Relaxed crystal structures

Ba3Re2O9 (C2), relaxed in HSE06:
{"group": "C2", "cell": {"a": 10.092, "b": 5.704, "c": 7.752, "beta": 115.96}, "sites": [["Ba", "2a", 0, 0, 0], ["Ba", "4c", 0.2145, 0.9949, 0.6338], ["Re", "4c", 0.1062, 0.4937, 0.8206], ["O", "2a", 0, 0.5083, 0], ["O", "4c", 0.0098, 0.2495, 0.3054], ["O", "4c", 0.0099, 0.7316, 0.3064], ["O", "4c", 0.2201, 0.4873, 0.6883], ["O", "4c", 0.2476, 0.3161, 0.0205]]}

Ba3Sb2O8 (R-3m), relaxed in HSE06:
{"group": "R-3m", "cell": {"a": 6.107, "c": 21.294}, "sites": [["Ba", "3a", 0, 0, 0], ["Ba", "6c", 0, 0, 0.1998], ["Sb", "6c", 0, 0, 0.4055], ["O", "6c", 0, 0, 0.3181], ["O", "18h", 0.1672, 0.8328, 0.5655]]}
